Relaxed crystal structures

Li11Mn13O32 (C2/m), relaxed in r2SCAN+U:
{"group": "C2/m", "cell": {"a": 11.543, "b": 11.435, "c": 9.906, "beta": 124.88}, "sites": [["Li", "2a", 0, 0, 0], ["Li", "4h", 0, 0.2467, 0.5], ["Li", "4i", 0.0701, 0, 0.3794], ["Li", "4i", 0.4297, 0, 0.6157], ["Li", "8j", 0.0699, 0.2472, 0.878], ["Mn", "2b", 0, 0.5, 0], ["Mn", "4f", 0.25, 0.25, 0.5], ["Mn", "4i", 0.2486, 0, 0.003], ["Mn", "8j", 0.249, 0.1276, 0.7475], ["Mn", "8j", 0.2495, 0.3752, 0.7489], ["O", "4i", 0.1436, 0, 0.2475], ["O", "4i", 0.1474, 0, 0.7649], ["O", "4i", 0.358, 0, 0.2394], ["O", "4i", 0.3723, 0, 0.7669], ["O", "8j", 0.128, 0.389, 0.0114], ["O", "8j", 0.1423, 0.2491, 0.262], ["O", "8j", 0.143, 0.3635, 0.5196], ["O", "8j", 0.1463, 0.1143, 0.0182], ["O", "8j", 0.1458, 0.2471, 0.751], ["O", "8j", 0.1466, 0.1329, 0.5228]]}

CaMn2O4 (Pbcn), relaxed in r2SCAN+U:
{"group": "Pbcn", "cell": {"a": 5.593, "b": 5.617, "c": 10.967}, "sites": [["Ca", "4c", 0, 0.1085, 0.25], ["Mn", "8d", 0.113, 0.2719, 0.5098], ["O", "8d", 0.1373, 0.3751, 0.1024], ["O", "8d", 0.1406, 0.1363, 0.8985]]}
